Relaxed structures from a DFT study of a Si dangling bond (backed by two C and one N) near the interface of nitrided SiO2 on 4H-SiC(11-20)

They can include metastable forms and reference structures, such as a clean host or a free molecule. Learned potentials proposed many of the starting structures, and made any amorphous part.

A reaction's end (C68H5N12O60Si107, net moment 1 μB), relaxed in r2SCAN:
252
Lattice="10.6618 0 0 0 10.0772 0 0.2082 1.0451 27.3764" pbc="T T T"
Si 2.644 0.172 0.605
C 2.754 2.129 0.572
Si 8.016 0.402 0.731
Si 0.982 2.892 0.658
Si 9.95 5.401 0.69
Si 6.202 7.816 0.719
C 6.304 9.69 0.709
Si 6.279 2.858 0.792
Si 4.594 5.289 0.782
Si 0.94 7.85 0.783
N 7.862 2.154 0.916
N 6.219 4.61 0.906
N 0.879 4.661 0.857
N 4.628 7.041 0.914
N 10.015 7.15 0.914
N 1.011 9.613 0.858
C 0.047 2.133 2.142
C 8.94 4.674 2.131
C 3.624 9.663 2.135
Si 0.081 0.245 2.177
Si 5.381 0.268 2.208
Si 3.595 2.751 2.213
Si 8.919 2.784 2.181
C 3.588 4.647 2.225
Si 1.826 5.283 2.211
Si 7.17 5.29 2.206
C 1.881 7.163 2.23
C 7.21 7.177 2.162
Si 3.652 7.758 2.216
Si 8.984 7.808 2.191
C 8.967 9.708 2.162
C 5.359 2.152 2.255
Si 2.724 0.224 3.717
Si 8.075 0.256 3.74
C 2.701 2.124 3.733
Si 0.927 2.76 3.731
Si 9.827 5.29 3.734
Si 6.304 7.805 3.741
C 0.943 9.694 3.747
C 6.292 9.697 3.736
C 8.072 2.158 3.758
Si 6.28 2.773 3.772
C 0.94 4.652 3.754
C 6.29 4.667 3.767
Si 4.5 5.28 3.769
C 4.523 7.181 3.774
C 9.835 7.191 3.759
Si 0.962 7.801 3.763
Si 0.065 0.247 5.29
Si 5.399 0.245 5.279
C 0.057 2.141 5.285
C 5.387 2.141 5.296
Si 3.606 2.757 5.282
Si 8.945 2.768 5.297
C 3.609 4.647 5.297
C 8.944 4.658 5.281
Si 1.832 5.28 5.292
Si 7.169 5.29 5.298
C 1.846 7.177 5.296
C 7.18 7.184 5.284
Si 3.625 7.803 5.298
Si 8.954 7.807 5.294
C 3.619 9.692 5.271
C 8.95 9.696 5.284
C 2.721 2.139 6.827
C 8.053 2.144 6.835
Si 0.945 2.763 6.825
Si 6.275 2.767 6.831
C 0.946 4.652 6.831
C 6.279 4.656 6.834
Si 4.501 5.283 6.833
Si 9.835 5.287 6.824
C 4.508 7.179 6.836
C 9.841 7.181 6.83
Si 0.955 7.803 6.83
Si 6.285 7.806 6.821
C 0.952 9.692 6.834
C 6.282 9.694 6.819
Si 2.727 10.323 6.821
Si 8.059 10.326 6.825
C 5.385 2.143 8.362
C 10.718 2.139 8.366
Si 3.609 2.765 8.371
Si 8.941 2.764 8.375
C 3.611 4.654 8.368
C 8.943 4.653 8.365
Si 1.834 5.284 8.367
Si 7.169 5.288 8.367
C 1.844 7.179 8.362
C 7.175 7.181 8.354
Si 3.619 7.805 8.371
Si 8.951 7.804 8.363
C 3.614 9.695 8.365
C 8.949 9.693 8.365
Si 0.063 10.323 8.377
Si 5.392 10.326 8.355
C 2.716 2.141 9.918
C 8.047 2.142 9.916
Si 0.936 2.759 9.91
Si 6.27 2.769 9.897
C 0.943 4.649 9.903
C 6.277 4.658 9.904
Si 4.503 5.287 9.903
Si 9.828 5.28 9.906
C 4.514 7.184 9.91
C 9.844 7.176 9.896
Si 0.96 7.8 9.898
Si 6.291 7.807 9.891
C 0.951 9.69 9.928
C 6.283 9.694 9.885
Si 2.727 10.322 9.914
Si 8.061 10.324 9.905
C 10.708 2.134 11.447
C 5.386 2.153 11.428
C 3.623 4.662 11.44
Si 1.837 5.273 11.435
Si 7.155 5.291 11.443
C 1.853 7.18 11.421
C 7.182 7.188 11.421
Si 8.969 7.805 11.432
C 8.945 9.697 11.447
Si 5.403 10.329 11.416
Si 3.596 2.77 11.46
Si 8.924 2.752 11.468
C 8.928 4.646 11.452
Si 3.635 7.805 11.454
C 3.615 9.701 11.46
Si 10.722 10.314 11.481
C 2.669 2.149 13.041
C 8.022 2.131 13.047
Si 0.894 2.727 13.016
Si 6.254 2.776 12.986
C 0.934 4.631 12.982
C 6.269 4.666 13.021
Si 4.484 5.295 13.002
Si 9.847 5.288 12.964
C 4.557 7.178 13.019
C 9.892 7.176 12.964
Si 0.999 7.794 12.979
Si 6.323 7.803 12.98
C 6.296 9.698 12.954
Si 2.709 10.342 13.009
Si 8.074 10.303 13.016
C 0.954 9.682 13.082
N 2.017 7.111 14.245
N 10.578 2.01 14.33
N 5.226 2.147 14.262
N 3.494 4.631 14.317
N 7.326 7.144 14.281
Si 1.883 5.376 14.418
Si 8.939 7.822 14.444
N 9.014 9.584 14.354
Si 5.348 10.46 14.372
Si 8.994 2.77 14.544
Si 3.643 2.878 14.471
Si 7.243 5.384 14.47
Si 3.593 7.826 14.483
C 3.652 9.691 14.486
C 8.999 4.673 14.551
Si 10.603 10.335 14.568
H 3.143 10.047 15.392
O 6.351 10.112 15.578
O 0.918 5.159 15.736
H 8.415 2.275 15.811
O 6.461 4.931 15.812
O 9.645 7.114 15.755
Si 9.978 5.503 15.924
O 4.189 7.318 15.907
O 3.133 2.524 15.994
O 0.448 9.903 16.084
O 4.151 4.679 17.129
Si 5.735 5.045 17.232
Si 6.4 10.01 17.159
Si 3.327 3.319 17.412
O 9.529 5.052 17.414
Si 4.639 7.592 17.432
O 5.143 9.114 17.626
O 7.782 9.329 17.572
Si 0.535 9.975 17.718
O 6.416 1.407 17.768
O 5.838 6.559 17.775
O 0.385 1.446 18.133
O 1.896 3.579 18.085
O 6.401 3.991 18.253
O 1.96 9.442 18.267
O 4.213 2.49 18.497
O 3.42 7.333 18.459
O 10.085 9.14 18.567
Si 5.82 2.554 18.708
Si 0.943 2.662 19.02
Si 9.867 5.023 18.994
Si 8.528 9.271 18.997
O 0.421 6.059 19.304
Si 2.745 8.508 19.339
O 10.323 3.542 19.456
O 7.884 8.011 19.774
O 8.617 5.485 19.928
O 8.256 10.577 19.926
O 3.95 9.307 20.056
O 6.282 2.308 20.219
O 1.817 2.153 20.278
O 1.783 7.911 20.5
Si 0.648 6.796 20.733
Si 8.427 6.872 20.77
Si 7.2 1.192 20.949
O 9.893 7.421 21.227
Si 4.562 9.766 21.474
O 6.148 10.132 21.461
O 3.743 1.023 21.843
Si 2.355 1.827 21.752
O 1.011 5.705 21.879
O 7.456 6.657 22.035
O 8.062 1.965 22.082
O 1.172 0.981 22.477
O 4.295 8.567 22.526
O 2.67 3.158 22.624
O 9.705 4.078 22.698
O 7.007 4.238 22.881
Si 8.308 3.272 23.015
Si 0.196 5.151 23.169
Si 6.834 5.802 23.279
O 5.291 6.291 23.55
Si 4.917 7.867 23.837
O 10.181 6.355 23.982
O 6.369 8.508 24.067
Si 0.999 10.873 24.074
Si 2.342 3.403 24.19
O 1.281 4.601 24.224
O 10.102 10.761 24.417
O 8.447 2.755 24.546
O 1.876 9.614 24.545
O 7.688 5.97 24.659
O 1.624 2.095 24.817
O 8.872 8.261 25.018
O 7.521 10.502 25.018
O 3.633 3.722 25.092
Si 9.089 6.663 25.11
O 3.975 8.219 25.121
Si 8.843 1.328 25.183
Si 7.412 8.916 25.2
H 9.847 3.792 25.825
Si 2.834 9.181 25.77
H 10.471 3.689 26.235
Si 4.066 3.989 26.622
O 9.514 6.174 26.593
O 6.914 8.382 26.635
O 3.394 10.493 26.615
O 9.142 1.306 26.766
O 5.618 3.475 26.836
O 4.125 5.619 26.847
O 1.886 8.372 26.804
H 5.974 11.082 27.194

A reaction's end (C68H5N12O60Si107, net moment 1 μB), relaxed in r2SCAN under constraints:
252
Lattice="10.6618 0 0 0 10.0772 0 0.2082 1.0451 27.3764" pbc="T T T"
Si 2.637 0.175 0.604
C 2.733 2.135 0.569
Si 8.015 0.406 0.729
Si 0.962 2.889 0.655
Si 9.949 5.398 0.69
Si 6.199 7.817 0.718
C 6.303 9.691 0.705
Si 6.272 2.859 0.79
Si 4.589 5.29 0.781
Si 0.935 7.85 0.779
N 7.857 2.157 0.916
N 6.214 4.611 0.904
N 0.875 4.652 0.859
N 4.623 7.042 0.912
N 10.011 7.147 0.91
N 1.006 9.614 0.857
C 0.044 2.135 2.142
C 8.935 4.675 2.131
C 3.619 9.664 2.133
Si 0.076 0.246 2.177
Si 5.377 0.268 2.204
Si 3.588 2.75 2.209
Si 8.914 2.784 2.183
C 3.583 4.647 2.224
Si 1.82 5.281 2.21
Si 7.165 5.291 2.205
C 1.875 7.162 2.227
C 7.205 7.178 2.161
Si 3.646 7.758 2.214
Si 8.979 7.808 2.189
C 8.963 9.709 2.16
C 5.352 2.151 2.252
Si 2.72 0.225 3.716
Si 8.07 0.256 3.739
C 2.696 2.124 3.732
Si 0.921 2.759 3.731
Si 9.822 5.29 3.733
Si 6.298 7.805 3.74
C 0.939 9.694 3.746
C 6.287 9.697 3.734
C 8.066 2.158 3.757
Si 6.273 2.773 3.77
C 0.935 4.652 3.754
C 6.285 4.667 3.765
Si 4.495 5.281 3.767
C 4.517 7.182 3.772
C 9.83 7.191 3.757
Si 0.958 7.801 3.761
Si 0.06 0.246 5.288
Si 5.395 0.245 5.277
C 0.051 2.14 5.282
C 5.382 2.141 5.294
Si 3.601 2.757 5.281
Si 8.939 2.768 5.295
C 3.604 4.647 5.295
C 8.939 4.658 5.28
Si 1.827 5.28 5.291
Si 7.164 5.29 5.296
C 1.841 7.177 5.294
C 7.175 7.184 5.283
Si 3.62 7.803 5.296
Si 8.949 7.807 5.292
C 3.614 9.692 5.27
C 8.945 9.696 5.283
C 2.716 2.139 6.826
C 8.048 2.144 6.834
Si 0.94 2.763 6.823
Si 6.27 2.767 6.829
C 0.941 4.652 6.829
C 6.274 4.656 6.832
Si 4.496 5.283 6.831
Si 9.83 5.287 6.823
C 4.504 7.179 6.834
C 9.836 7.181 6.828
Si 0.95 7.803 6.828
Si 6.28 7.806 6.819
C 0.947 9.692 6.832
C 6.277 9.694 6.817
Si 2.722 10.323 6.819
Si 8.055 10.326 6.823
C 5.38 2.143 8.36
C 10.713 2.139 8.364
Si 3.604 2.765 8.369
Si 8.937 2.764 8.373
C 3.606 4.654 8.367
C 8.938 4.653 8.363
Si 1.83 5.284 8.365
Si 7.164 5.288 8.365
C 1.839 7.179 8.36
C 7.171 7.181 8.353
Si 3.615 7.805 8.37
Si 8.947 7.803 8.361
C 3.61 9.694 8.363
C 8.944 9.693 8.363
Si 5.387 10.326 8.354
Si 10.72 10.323 8.376
C 2.711 2.14 9.916
C 8.043 2.141 9.915
Si 0.932 2.759 9.908
Si 6.266 2.769 9.896
C 0.938 4.648 9.902
C 6.273 4.657 9.902
Si 4.498 5.287 9.901
Si 9.823 5.28 9.904
C 4.51 7.184 9.908
C 9.839 7.176 9.894
Si 0.955 7.8 9.896
Si 6.287 7.806 9.889
C 0.947 9.69 9.926
C 6.278 9.694 9.883
Si 2.723 10.322 9.912
Si 8.056 10.324 9.903
C 10.703 2.134 11.445
C 5.381 2.153 11.427
C 8.923 4.646 11.45
C 3.618 4.662 11.438
Si 1.832 5.273 11.433
Si 7.151 5.291 11.441
C 1.849 7.18 11.419
C 7.178 7.188 11.419
Si 8.965 7.805 11.43
C 8.94 9.696 11.445
Si 5.398 10.328 11.415
Si 3.592 2.77 11.459
Si 8.919 2.751 11.467
Si 3.63 7.804 11.452
C 3.611 9.701 11.458
Si 10.717 10.314 11.479
C 2.665 2.149 13.04
C 8.018 2.131 13.045
Si 0.89 2.726 13.014
Si 6.25 2.776 12.984
C 0.93 4.63 12.98
C 6.265 4.666 13.019
Si 4.48 5.295 13
Si 9.843 5.288 12.962
C 4.553 7.177 13.017
C 9.887 7.175 12.962
Si 0.995 7.793 12.977
Si 6.319 7.802 12.978
C 6.292 9.697 12.953
Si 2.705 10.341 13.008
Si 8.07 10.303 13.014
C 0.95 9.682 13.08
N 2.013 7.11 14.243
N 10.574 2.01 14.329
N 5.222 2.147 14.261
N 3.49 4.631 14.315
N 7.322 7.143 14.279
Si 1.879 5.375 14.416
Si 8.935 7.822 14.442
N 9.01 9.584 14.352
Si 5.345 10.46 14.371
Si 8.99 2.77 14.542
Si 3.64 2.878 14.469
C 8.996 4.673 14.548
Si 7.239 5.383 14.468
Si 3.589 7.825 14.481
C 3.648 9.691 14.484
Si 10.599 10.334 14.567
H 3.14 10.046 15.39
O 6.348 10.113 15.577
O 0.914 5.158 15.734
H 8.411 2.275 15.81
O 6.457 4.929 15.809
O 9.641 7.114 15.753
Si 9.974 5.502 15.921
O 4.187 7.317 15.903
O 3.132 2.523 15.994
O 0.446 9.901 16.082
O 4.149 4.679 17.127
Si 5.732 5.044 17.231
Si 6.396 10.01 17.158
Si 3.326 3.319 17.411
O 9.524 5.051 17.411
Si 4.637 7.591 17.429
O 5.139 9.114 17.623
O 7.779 9.329 17.571
Si 0.533 9.974 17.716
O 6.413 1.407 17.767
O 5.835 6.559 17.772
O 0.382 1.445 18.128
O 1.893 3.579 18.083
O 6.399 3.991 18.251
O 1.958 9.443 18.267
O 4.211 2.491 18.497
O 3.416 7.332 18.454
O 10.082 9.139 18.565
Si 5.819 2.554 18.707
Si 0.939 2.661 19.016
Si 9.864 5.023 18.991
Si 8.526 9.271 18.996
O 0.418 6.058 19.299
Si 2.743 8.506 19.336
O 10.32 3.541 19.452
O 7.881 8.012 19.775
O 8.614 5.485 19.924
O 8.256 10.578 19.925
O 3.951 9.3 20.056
O 6.284 2.31 20.218
O 1.813 2.151 20.273
O 1.782 7.909 20.497
Si 0.646 6.794 20.729
Si 8.425 6.87 20.768
Si 7.2 1.192 20.949
O 9.892 7.419 21.223
Si 4.563 9.764 21.472
O 6.148 10.133 21.458
Si 2.353 1.825 21.746
O 3.741 1.02 21.837
O 1.01 5.701 21.873
O 7.456 6.653 22.034
O 8.061 1.964 22.085
O 1.17 0.979 22.472
O 4.3 8.568 22.528
O 2.672 3.156 22.618
O 9.705 4.078 22.69
O 7.007 4.234 22.885
Si 8.311 3.27 23.017
Si 0.194 5.151 23.165
Si 6.836 5.8 23.28
O 5.294 6.294 23.554
Si 4.924 7.87 23.84
O 10.183 6.36 23.973
O 6.377 8.513 24.068
Si 1.002 10.87 24.069
Si 2.344 3.403 24.183
O 1.287 4.605 24.216
O 10.108 10.753 24.42
O 8.459 2.754 24.548
O 1.885 9.615 24.539
O 7.691 5.968 24.658
O 1.623 2.096 24.809
O 8.878 8.251 25.031
O 7.534 10.499 25.033
O 3.63 3.722 25.09
Si 9.095 6.652 25.11
O 3.982 8.223 25.124
Si 8.854 1.329 25.188
Si 7.42 8.912 25.205
H 10.017 3.939 25.684
Si 2.837 9.183 25.769
Si 4.056 3.991 26.622
O 9.523 6.157 26.592
O 6.911 8.377 26.636
O 3.391 10.498 26.615
O 9.156 1.326 26.771
O 5.607 3.475 26.837
H 0.412 3.625 26.782
O 4.119 5.621 26.846
O 1.884 8.375 26.8
H 5.973 11.082 27.191

A reaction's end (C68H5N12O60Si107, net moment 1 μB), relaxed in r2SCAN:
252
Lattice="10.6618 0 0 0 10.0772 0 0.2082 1.0451 27.3764" pbc="T T T"
H 9.491 3.08 0.113
Si 2.635 0.171 0.602
C 2.732 2.128 0.574
Si 0.945 2.876 0.636
Si 8.009 0.382 0.731
Si 9.947 5.381 0.675
Si 6.197 7.81 0.709
C 6.297 9.681 0.703
Si 6.247 2.851 0.786
N 0.875 4.639 0.846
Si 4.584 5.284 0.779
Si 0.933 7.84 0.776
N 7.823 2.129 0.926
N 6.209 4.603 0.899
N 4.623 7.035 0.905
N 10.011 7.135 0.907
N 1.005 9.603 0.853
C 0.051 2.118 2.137
C 8.93 4.676 2.129
C 3.618 9.655 2.131
Si 0.077 0.233 2.174
Si 5.373 0.26 2.204
Si 3.582 2.742 2.208
Si 8.925 2.785 2.156
C 3.582 4.64 2.222
Si 1.817 5.269 2.2
Si 7.162 5.283 2.201
C 1.875 7.15 2.221
C 7.203 7.17 2.152
Si 3.645 7.75 2.209
Si 8.98 7.794 2.184
C 8.962 9.695 2.159
C 5.345 2.143 2.252
Si 2.719 0.216 3.714
Si 8.07 0.251 3.735
C 2.695 2.116 3.732
C 8.07 2.153 3.743
Si 0.921 2.749 3.725
C 0.933 4.643 3.747
Si 9.82 5.284 3.729
Si 6.298 7.798 3.734
C 0.939 9.683 3.743
C 6.287 9.69 3.73
Si 6.276 2.766 3.764
C 6.283 4.659 3.761
Si 4.493 5.273 3.764
C 4.517 7.174 3.767
C 9.83 7.183 3.754
Si 0.958 7.791 3.757
Si 0.06 0.238 5.285
Si 5.395 0.239 5.274
C 0.051 2.132 5.277
C 5.384 2.134 5.29
Si 3.602 2.75 5.278
Si 8.939 2.761 5.286
C 3.604 4.64 5.292
C 8.939 4.65 5.276
Si 1.826 5.271 5.285
Si 7.164 5.283 5.291
C 1.842 7.169 5.29
C 7.175 7.177 5.277
Si 3.62 7.795 5.292
Si 8.949 7.8 5.288
C 3.614 9.684 5.267
C 8.945 9.689 5.279
C 2.717 2.132 6.823
C 8.049 2.137 6.828
Si 0.941 2.756 6.818
Si 6.271 2.761 6.825
C 0.941 4.645 6.825
C 6.274 4.65 6.828
Si 4.496 5.276 6.827
Si 9.83 5.28 6.818
C 4.504 7.173 6.83
C 9.836 7.174 6.824
Si 0.951 7.796 6.823
Si 6.28 7.799 6.815
C 0.947 9.685 6.829
C 6.278 9.687 6.814
Si 2.723 10.316 6.816
Si 8.055 10.32 6.819
C 7.171 7.175 8.349
C 5.381 2.137 8.357
C 10.715 2.133 8.36
Si 3.605 2.759 8.367
Si 8.938 2.758 8.368
C 3.607 4.648 8.364
C 8.939 4.647 8.359
Si 1.83 5.277 8.361
Si 7.165 5.282 8.361
C 1.84 7.172 8.356
Si 3.615 7.799 8.366
Si 8.947 7.798 8.357
C 3.611 9.688 8.361
C 8.945 9.687 8.36
Si 5.388 10.32 8.351
Si 10.721 10.316 8.372
C 2.713 2.135 9.915
C 8.044 2.136 9.911
Si 0.933 2.754 9.904
Si 6.267 2.763 9.892
C 0.939 4.643 9.898
C 6.274 4.652 9.899
Si 4.499 5.281 9.898
Si 9.825 5.275 9.9
C 4.511 7.178 9.905
C 9.84 7.17 9.89
Si 0.957 7.794 9.893
Si 6.288 7.801 9.886
C 0.948 9.684 9.924
C 6.28 9.689 9.882
Si 2.724 10.316 9.91
Si 8.057 10.319 9.9
C 5.383 2.148 11.424
C 10.706 2.129 11.442
C 8.925 4.641 11.446
C 3.62 4.657 11.436
Si 1.834 5.268 11.429
Si 7.152 5.287 11.438
C 1.851 7.175 11.416
C 7.179 7.183 11.416
Si 3.632 7.8 11.45
Si 8.966 7.8 11.426
C 8.942 9.692 11.442
Si 5.4 10.324 11.414
Si 8.921 2.747 11.463
Si 3.594 2.765 11.457
C 3.613 9.697 11.457
Si 10.719 10.309 11.476
C 2.667 2.146 13.041
C 8.02 2.127 13.042
Si 0.892 2.722 13.011
Si 6.252 2.772 12.981
C 0.932 4.626 12.977
C 6.267 4.662 13.016
Si 4.482 5.291 12.998
Si 9.845 5.284 12.958
C 4.555 7.173 13.016
C 9.89 7.171 12.958
Si 0.997 7.789 12.973
Si 6.32 7.799 12.975
C 6.294 9.694 12.953
Si 2.707 10.338 13.007
Si 8.072 10.299 13.011
C 0.953 9.678 13.079
N 2.015 7.107 14.24
N 10.576 2.006 14.326
N 5.225 2.144 14.259
N 3.493 4.627 14.314
N 7.324 7.14 14.276
N 9.011 9.58 14.349
Si 1.882 5.372 14.411
Si 8.938 7.818 14.437
Si 5.349 10.458 14.373
Si 8.992 2.766 14.538
Si 3.643 2.875 14.471
C 8.998 4.669 14.545
Si 7.241 5.38 14.465
Si 3.591 7.823 14.481
C 3.652 9.688 14.484
Si 10.6 10.33 14.564
H 3.142 10.044 15.39
O 6.352 10.119 15.583
O 0.918 5.155 15.73
O 9.645 7.112 15.748
H 8.412 2.272 15.806
O 6.459 4.93 15.807
Si 9.978 5.5 15.915
O 4.184 7.321 15.908
O 3.144 2.524 16
O 0.441 9.898 16.082
O 4.153 4.686 17.129
Si 5.737 5.051 17.229
Si 6.398 10.021 17.165
Si 3.333 3.324 17.417
O 9.533 5.052 17.407
Si 4.641 7.598 17.431
O 5.142 9.121 17.627
O 7.782 9.348 17.589
Si 0.532 9.978 17.715
O 6.41 1.416 17.778
O 5.842 6.566 17.768
O 0.388 1.451 18.121
O 1.898 3.583 18.085
O 6.406 4.002 18.252
O 1.958 9.442 18.261
O 4.217 2.507 18.513
O 3.428 7.34 18.466
O 10.084 9.152 18.577
Si 5.826 2.568 18.718
Si 0.94 2.666 19.013
Si 9.868 5.025 18.986
Si 8.529 9.289 19.014
O 0.428 6.051 19.306
Si 2.745 8.517 19.338
O 10.317 3.542 19.447
O 7.885 8.028 19.79
O 8.611 5.494 19.906
O 8.265 10.593 19.951
O 3.939 9.328 20.059
O 6.303 2.334 20.228
O 1.807 2.155 20.275
O 1.782 7.916 20.496
Si 0.657 6.793 20.732
Si 8.428 6.87 20.764
Si 7.204 1.21 20.969
O 9.896 7.407 21.225
Si 4.555 9.788 21.476
O 6.141 10.153 21.461
O 3.741 1.05 21.846
Si 2.342 1.837 21.751
O 1.035 5.712 21.886
O 7.455 6.638 22.025
O 8.05 1.97 22.128
O 1.17 0.97 22.471
O 4.289 8.59 22.529
O 2.632 3.173 22.625
O 9.678 4.127 22.642
O 6.998 4.231 22.94
Si 8.322 3.29 23.039
Si 0.179 5.168 23.153
Si 6.835 5.81 23.286
O 5.3 6.319 23.553
Si 4.926 7.894 23.836
O 10.181 6.392 23.948
O 6.37 8.562 24.053
Si 1.009 10.848 24.067
Si 2.303 3.399 24.194
O 1.195 4.558 24.244
O 10.118 10.735 24.43
O 1.891 9.592 24.53
O 8.582 2.809 24.573
O 7.692 6.01 24.655
O 1.633 2.066 24.816
O 8.874 8.301 25
O 7.54 10.552 25.024
O 3.59 3.746 25.091
Si 9.097 6.705 25.084
O 3.993 8.225 25.129
Si 8.884 1.351 25.194
Si 7.416 8.96 25.189
Si 2.84 9.176 25.77
Si 4.035 3.991 26.622
O 9.541 6.202 26.552
O 6.915 8.404 26.616
O 3.389 10.493 26.613
H 0.526 3.559 26.72
O 9.168 1.333 26.782
O 5.59 3.473 26.828
O 4.109 5.62 26.845
O 1.885 8.366 26.797
H 5.968 11.077 27.189
